Relaxed structures from a DFT study of the aqueous equilibrium [In(C3H4N2)(H2O)5]³⁺ ⇌ [In(C3H4N2)(OH)(H2O)4]²⁺ + H⁺; ligand, in any protonation state: imidazole

They can include metastable forms and fragments. Learned potentials proposed many of the starting structures.

A dissolved species with 12 outer waters (3 C, 37 H, 1 In, 2 N and 17 O atoms, charge +2, singlet), relaxed in B3LYP-D4 in a continuum of water:
60
pbc="F F F"
In -0.157 -0.44 -0.009
C -1.008 -4.118 -2.23
C -1.374 -2.933 -1.647
N -0.25 -2.356 -1.084
C 0.774 -3.171 -1.321
N 0.347 -4.242 -2.01
H -1.578 -4.867 -2.772
H -2.35 -2.461 -1.593
H 1.804 -3.013 -1.011
O -1.198 0.482 -1.73
O -2.241 -0.89 0.772
O 1.907 -0.166 -0.772
O 0.648 -1.643 1.765
O -0.088 1.301 1.187
H 0.935 -5.016 -2.315
H -1.603 1.37 -1.525
H -0.634 0.593 -2.547
H -2.179 -1.551 1.506
H -2.61 -0.058 1.157
H 2.589 -0.168 -0.038
H 2.018 0.698 -1.262
H 1 -0.991 2.424
H -0.114 -2.115 2.197
H 0.195 2.068 0.652
O 0.323 3.555 -0.574
H 0.445 4.477 -0.306
H -0.637 3.453 -0.789
O -1.641 -2.73 2.674
H -1.893 -2.574 3.621
H -1.836 -3.661 2.49
O 3.67 -0.273 1.24
H 3.631 -1.25 1.354
H 3.102 0.074 1.964
O 0.382 0.843 -3.851
H 1.085 1.324 -3.346
H 0.794 0.013 -4.135
O 1.653 0.538 2.992
H 1.519 0.897 3.881
H 0.989 0.987 2.381
O -4.214 4.012 -2.516
H -4.789 3.371 -2.963
H -4.824 4.575 -2.013
O -2.264 2.826 -0.993
H -2.999 3.24 -1.505
H -2.618 2.576 -0.11
O 4.457 3.346 -2.59
H 4.71 3.333 -3.527
H 5.191 2.902 -2.135
O 2.038 2.118 -2.124
H 1.472 2.744 -1.609
H 2.902 2.565 -2.288
O -2.33 -2.267 5.261
H -1.557 -2.149 5.836
H -2.84 -1.448 5.368
O -2.668 1.702 1.508
H -1.663 1.649 1.523
H -2.943 2.081 2.356
O 3.068 -3 1.392
H 3.304 -3.476 2.202
H 2.148 -2.687 1.538

A dissolved species with 12 outer waters (3 C, 39 H, 1 In, 2 N and 18 O atoms, charge +2, singlet), relaxed in B3LYP-D4 in a continuum of water:
63
pbc="F F F"
In 0.201 0.292 0.18
C -0.268 1.984 -3.8
C -0.283 0.94 -2.913
N 0.034 1.433 -1.66
C 0.235 2.745 -1.792
N 0.06 3.105 -3.071
H -0.459 2.024 -4.869
H -0.491 -0.111 -3.082
H 0.501 3.428 -0.99
O 0.486 2.315 1.299
O 2.498 0.775 0.228
O -1.923 1.279 0.891
O 1.261 -1.409 -1.081
O -1.543 -1.045 -0.765
O 0.206 -0.715 1.979
H -1.855 -1.702 -0.091
H -0.388 2.513 1.673
H 3.011 0.162 0.809
H -2.386 0.625 1.47
H 0.173 -1.682 1.86
H 0.681 -1.968 -1.652
H 0.155 4.071 -3.442
H -2.328 -0.492 -1.003
H 2.877 0.658 -0.675
H -2.508 1.346 0.106
H 1.139 2.352 2.051
H 1.775 -2.036 -0.509
O -3.596 0.679 -1.234
H -4.393 0.402 -0.713
H -3.911 0.999 -2.092
O 0.264 -3.665 1.828
H 0.449 -3.964 2.731
H 1.145 -3.538 1.398
O 0.292 5.7 -4.156
H 1.125 6.151 -3.943
H -0.399 6.311 -3.854
O -5.472 -0.111 0.557
H -5.951 -0.931 0.364
H -4.797 -0.358 1.234
O 2.617 -3.039 0.594
H 3.239 -3.696 0.247
H 3.156 -2.382 1.104
O 2.021 -0.27 3.763
H 1.794 -0.711 4.594
H 1.266 -0.459 3.106
O 3.114 0.17 -2.395
H 2.474 -0.53 -2.133
H 3.947 -0.296 -2.563
O 2.202 2.402 3.364
H 2.208 1.445 3.619
H 3.107 2.594 3.075
O 3.793 -0.988 1.897
H 4.732 -0.893 2.119
H 3.281 -0.787 2.723
O -2.241 -2.869 1.115
H -2.794 -3.622 0.859
H -1.366 -3.242 1.383
O -0.551 -2.727 -2.67
H -1.133 -2.187 -2.086
H -0.729 -3.647 -2.426
O -3.356 -0.643 2.25
H -2.957 -1.504 1.975
H -3.439 -0.679 3.214

A dissolved species (3 C, 14 H, 1 In, 2 N and 5 O atoms, charge +3, singlet), relaxed in B3LYP-D4 in a continuum of water:
25
pbc="F F F"
In -0.409 -0.712 -0.065
C 1.699 3.052 -0.454
C 1.157 1.905 -0.967
N 0.597 1.188 0.078
C 0.795 1.886 1.198
N 1.458 3.013 0.902
H 2.225 3.878 -0.925
H 1.127 1.544 -1.991
H 0.476 1.6 2.197
O -1.019 -0.708 2.071
O -2.347 0.182 -0.676
O 1.395 -1.872 0.505
O -1.489 -2.65 -0.192
O 0.005 -0.975 -2.227
H -1.972 -0.83 2.231
H -1.188 -3.242 -0.904
H -2.549 1.047 -0.279
H 2.24 -1.504 0.19
H -0.781 -1.102 -2.787
H 1.734 3.723 1.58
H -0.564 -1.364 2.628
H 0.619 -1.696 -2.452
H -1.469 -3.178 0.626
H -3.13 -0.377 -0.525
H 1.389 -2.808 0.238

A dissolved species (3 C, 16 H, 1 In, 2 N and 6 O atoms, charge +3, singlet), relaxed in B3LYP-D4 in a continuum of water:
28
pbc="F F F"
In 0.574 0.463 0.387
C -2.336 -1.829 -1.851
C -1.436 -0.808 -1.714
N -0.902 -0.872 -0.437
C -1.467 -1.908 0.184
N -2.335 -2.501 -0.648
H -2.967 -2.132 -2.683
H -1.135 -0.043 -2.424
H -1.267 -2.234 1.202
O 0.026 2.193 -1.039
O 1.907 0.185 -1.526
O 0.334 -0.308 2.536
O -1.026 1.744 1.511
O 2.163 -1.145 0.77
O 2.002 1.924 1.19
H -2.9 -3.318 -0.417
H 0.139 2.012 -1.987
H -0.875 2.548 -0.945
H 2.398 0.983 -1.788
H 1.422 -0.094 -2.322
H -0.487 0.023 2.938
H 0.333 -1.271 2.664
H -0.807 2.686 1.615
H -1.906 1.725 1.098
H 2.815 -1.15 0.048
H 2.671 -1.08 1.597
H 2.204 2.655 0.579
H 2.86 1.551 1.459

A dissolved species (3 C, 14 H, 1 In, 2 N and 5 O atoms, charge +3, singlet), relaxed in B3LYP-D4 in a continuum of water:
25
pbc="F F F"
In 0.275 -0.785 0.005
C -1.509 3.154 -0.287
C -1.342 1.862 -0.705
N -0.432 1.249 0.143
C -0.057 2.149 1.052
N -0.693 3.305 0.814
H -2.124 3.965 -0.667
H -1.799 1.332 -1.535
H 0.651 1.988 1.861
O 1.658 -0.565 1.726
O -1.247 -1.57 1.416
O 1.954 -0.251 -1.346
O -1.022 -1.293 -1.723
O 0.982 -2.888 -0.079
H 2.606 -0.606 1.506
H 2.3 -0.981 -1.89
H -0.547 -1.472 -2.554
H 1.899 -3.032 0.214
H -1.439 -2.521 1.338
H -0.584 4.156 1.367
H 0.905 -3.315 -0.951
H 1.519 -1.198 2.453
H -1.619 -2.05 -1.585
H -2.108 -1.115 1.388
H 1.773 0.483 -1.961

A dissolved species (3 C, 16 H, 1 In, 2 N and 6 O atoms, charge +3, singlet), relaxed in B3LYP-D4 in a continuum of water:
28
pbc="F F F"
In 0.77 0.317 -0.042
C -3.288 -0.978 -0.82
C -2.156 -0.274 -1.132
N -1.225 -0.491 -0.13
C -1.778 -1.307 0.767
N -3.022 -1.615 0.374
H -4.24 -1.081 -1.331
H -1.943 0.359 -1.988
H -1.307 -1.674 1.676
O 0.384 2.084 -1.456
O 2.826 1.066 0.06
O 1.081 -0.218 2.176
O 1.763 -1.803 -0.008
O 1.185 -0.391 -2.196
O 0.081 2.192 1.186
H -3.662 -2.225 0.883
H -0.148 1.904 -2.248
H -0.074 2.794 -0.974
H 3.192 1.126 0.961
H 2.962 1.938 -0.349
H 0.487 0.224 2.806
H 1.032 -1.166 2.388
H 1.16 -2.514 0.267
H 2.542 -1.883 0.569
H 1.735 -1.193 -2.17
H 1.641 0.229 -2.79
H -0.734 2.051 1.699
H 0.735 2.529 1.822

A dissolved species (3 C, 14 H, 1 In, 2 N and 5 O atoms, charge +3, singlet), relaxed in B3LYP-D4 in a continuum of water:
25
pbc="F F F"
In 0.272 -0.788 -0.003
C -1.508 3.155 -0.281
C -1.344 1.864 -0.704
N -0.433 1.247 0.138
C -0.054 2.144 1.05
N -0.689 3.301 0.818
H -2.124 3.967 -0.656
H -1.804 1.339 -1.537
H 0.655 1.979 1.857
O 1.661 -0.558 1.714
O -1.245 -1.57 1.415
O 1.962 -0.267 -1.347
O -1.039 -1.312 -1.715
O 0.982 -2.89 -0.087
H 2.581 -0.829 1.549
H 2.281 -0.989 -1.915
H -0.614 -1.253 -2.589
H 1.887 -3.033 0.243
H -1.437 -2.521 1.337
H -0.578 4.15 1.373
H 0.949 -3.302 -0.969
H 1.385 -1.01 2.531
H -1.44 -2.199 -1.67
H -2.105 -1.115 1.386
H 1.8 0.492 -1.936

A dissolved species with 12 outer waters (3 C, 38 H, 1 In, 2 N and 17 O atoms, charge +3, singlet), relaxed in B3LYP-D4 in a continuum of water:
61
pbc="F F F"
In -0.625 0.368 0.25
C -2.006 4.507 0.047
C -1.869 3.241 -0.458
N -1.215 2.464 0.483
C -0.96 3.241 1.533
N -1.428 4.478 1.298
H -2.456 5.407 -0.362
H -2.186 2.837 -1.415
H -0.453 2.939 2.445
O 0.795 0.556 1.932
O -2.1 -0.317 1.792
O 0.955 0.909 -1.158
O -2.241 0.025 -1.21
O -0.017 -1.731 0.068
H 1.756 0.44 1.688
H 1.025 0.483 -2.057
H -1.955 -0.255 -2.125
H 0.971 -1.863 0.094
H -1.61 -0.757 2.533
H -1.364 5.262 1.947
H -0.324 -2.19 -0.762
H 0.569 -0.097 2.642
H -2.843 -0.685 -0.862
H -2.708 -0.984 1.383
H 1.137 1.878 -1.263
O 2.088 -2.68 -2.627
H 2.771 -3.216 -3.056
H 2.418 -2.482 -1.718
O -2.546 -4.238 -0.581
H -2.121 -4.706 0.154
H -1.806 -3.939 -1.158
O -0.338 -1.184 3.657
H -0.47 -0.926 4.605
H -0.065 -2.114 3.663
O 1.574 3.532 -1.272
H 1.636 3.952 -2.145
H 0.966 4.091 -0.762
O -0.634 -3.058 -2.191
H -1.023 -2.382 -2.79
H 0.312 -3.12 -2.452
O -3.6 -1.865 0.16
H -4.565 -1.932 0.203
H -3.262 -2.772 -0.071
O 3.346 0.31 1.158
H 3.993 0.227 1.876
H 3.598 1.134 0.658
O -0.749 -0.334 6.204
H -1.475 -0.792 6.657
H 0.013 -0.44 6.796
O -1.433 -0.814 -3.601
H -1.93 -0.648 -4.416
H -0.498 -0.534 -3.764
O 2.643 -2.043 -0.01
H 3.012 -2.75 0.541
H 3.003 -1.196 0.357
O 1.206 -0.289 -3.526
H 1.626 -1.163 -3.313
H 1.78 0.147 -4.174
O 3.956 2.598 -0.129
H 3.149 2.983 -0.538
H 4.58 2.483 -0.863

A dissolved species with 12 outer waters (3 C, 40 H, 1 In, 2 N and 18 O atoms, charge +3, singlet), relaxed in B3LYP-D4 in a continuum of water:
64
pbc="F F F"
In -0.86 -0.44 -0.522
C -3.782 -3.167 -2.272
C -2.551 -2.57 -2.207
N -2.556 -1.669 -1.157
C -3.763 -1.719 -0.597
N -4.522 -2.614 -1.249
H -4.189 -3.919 -2.941
H -1.676 -2.722 -2.831
H -4.099 -1.134 0.254
O -1.479 1.641 -1.312
O 0.949 0.619 0.1
O -0.624 -1.518 1.524
O 0.412 -2.327 -0.972
O -0.344 -0.341 -2.794
O -2.36 0.483 0.941
H -5.489 -2.84 -1.018
H -0.845 2.039 -1.951
H -1.621 2.315 -0.601
H 1.577 0.072 0.663
H 1.512 1.036 -0.615
H -0.318 -0.896 2.232
H 0.031 -2.247 1.548
H 0.99 -2.323 -1.766
H 0.939 -2.719 -0.234
H 0.365 -0.944 -3.113
H -0.068 0.557 -3.097
H -2.57 0.044 1.803
H -2.3 1.457 1.099
O 2.63 1.638 -1.697
H 3.228 0.841 -1.7
H 3.156 2.362 -1.323
O 0.499 2.531 2.085
H 0.717 1.969 1.305
H 1.259 3.121 2.204
O 5.141 0.011 1.11
H 5.869 -0.525 1.464
H 5.436 0.931 1.203
O 2.563 -0.697 1.739
H 2.155 -0.391 2.574
H 3.494 -0.381 1.698
O -1.891 3.126 0.903
H -2.443 3.912 1.129
H -1.054 3.171 1.418
O 1.723 -2.068 -3.361
H 1.682 -2.755 -4.045
H 2.605 -1.67 -3.436
O 0.435 2.222 -3.17
H 1.337 2.126 -2.781
H 0.518 2.744 -3.982
O 4.112 -0.603 -1.433
H 4.53 -0.438 -0.558
H 3.466 -1.308 -1.267
O 0.493 0.118 3.427
H 0.446 1.059 3.139
H 0.21 0.104 4.354
O -3.071 -0.79 3.236
H -2.969 -0.267 4.046
H -2.4 -1.488 3.309
O 1.597 -3.147 1.283
H 2.165 -2.376 1.533
H 2.028 -3.955 1.598
O -3.52 5.263 1.451
H -3.126 6.127 1.249
H -3.783 5.329 2.383

A dissolved species (3 C, 13 H, 1 In, 2 N and 5 O atoms, charge +2, singlet), relaxed in B3LYP-D4 in a continuum of water:
24
pbc="F F F"
In 0.557 -0.589 0.794
C -2.198 1.755 -1.614
C -1.81 1.153 -0.447
N -0.594 0.528 -0.666
C -0.253 0.746 -1.935
N -1.204 1.484 -2.529
H -3.076 2.343 -1.869
H -2.305 1.124 0.52
H 0.649 0.393 -2.429
O 1.478 -1.703 2.245
O 2.448 0.457 0.048
O -1.397 -1.541 1.478
O 0.988 -2.13 -0.836
O 0.181 1.153 2.222
H -1.185 1.789 -3.501
H 2.42 -1.479 2.269
H 3.126 -0.159 -0.278
H 2.888 0.991 0.732
H -2.038 -1.774 0.785
H -1.273 -2.346 2.009
H 0.244 -2.349 -1.424
H 1.299 -2.979 -0.478
H 0.704 1.09 3.039
H 0.349 2.043 1.867

A dissolved species (3 C, 15 H, 1 In, 2 N and 6 O atoms, charge +2, singlet), relaxed in B3LYP-D4 in a continuum of water:
27
pbc="F F F"
In -1.021 -0.002 0.136
C 3.279 0.348 -0.348
C 2.081 0.746 0.182
N 1.095 -0.103 -0.293
C 1.682 -0.993 -1.092
N 2.999 -0.743 -1.141
H 4.287 0.737 -0.232
H 1.856 1.564 0.859
H 1.186 -1.8 -1.625
O -3.034 0.095 0.489
O -1.5 -0.042 -2.172
O -0.923 2.231 -0.738
O -1.221 -2.246 -0.569
O -0.529 -1.444 1.98
O -0.565 1.414 1.979
H -3.185 0.55 1.331
H -0.986 -0.685 -2.688
H 0.242 -1.174 2.506
H -1.004 2.279 1.927
H -0.133 2.733 -0.475
H -2.081 -2.455 -0.968
H 3.675 -1.281 -1.682
H -1.134 -2.842 0.194
H -0.837 1.035 2.831
H -1.292 0.827 -2.553
H -1.678 2.774 -0.455
H -1.259 -1.522 2.617

A dissolved species (3 C, 13 H, 1 In, 2 N and 5 O atoms, charge +2, singlet), relaxed in B3LYP-D4 in a continuum of water:
24
pbc="F F F"
In -1.012 0.52 0.065
C 2.615 -1.611 -1.025
C 1.391 -1.069 -1.309
N 0.889 -0.501 -0.149
C 1.788 -0.696 0.814
N 2.838 -1.363 0.312
H 3.335 -2.14 -1.644
H 0.841 -1.044 -2.246
H 1.702 -0.372 1.849
O -1.947 -1.075 -1.263
O -1.326 -0.667 1.995
O -2.865 1.388 0.153
O 0.036 2.065 1.389
O -0.434 1.698 -1.803
H -0.407 2.209 2.244
H -1.011 2.462 -1.969
H -2.253 -0.671 2.289
H -2.808 2.213 0.66
H -1.642 -1.987 -1.121
H 3.665 -1.637 0.843
H 0.1 2.944 0.979
H -1.055 -1.601 1.966
H -2.917 -1.107 -1.199
H 0.476 2.042 -1.83

A dissolved species (3 C, 13 H, 1 In, 2 N and 5 O atoms, charge +2, singlet), relaxed in B3LYP-D4 in a continuum of water:
24
pbc="F F F"
In -0.519 -0.424 0.777
C 0.684 1.275 -3.074
C 0.202 0.259 -2.292
N 0.182 0.693 -0.977
C 0.642 1.943 -0.963
N 0.952 2.319 -2.214
H 0.857 1.348 -4.144
H -0.127 -0.737 -2.573
H 0.755 2.574 -0.085
O -2.494 0.11 1.004
O 1.579 -1.244 0.989
O 0.278 1.086 2.264
O -0.869 -2.294 -0.466
O -0.772 -1.802 2.571
H 1.324 3.231 -2.476
H -2.757 0.687 0.271
H 2.063 -1.352 0.152
H 1.636 -2.106 1.438
H 1.196 1.371 2.114
H -0.248 1.903 2.314
H -0.789 -3.118 0.045
H -1.751 -2.324 -0.875
H -1.706 -1.907 2.824
H -0.319 -1.491 3.374
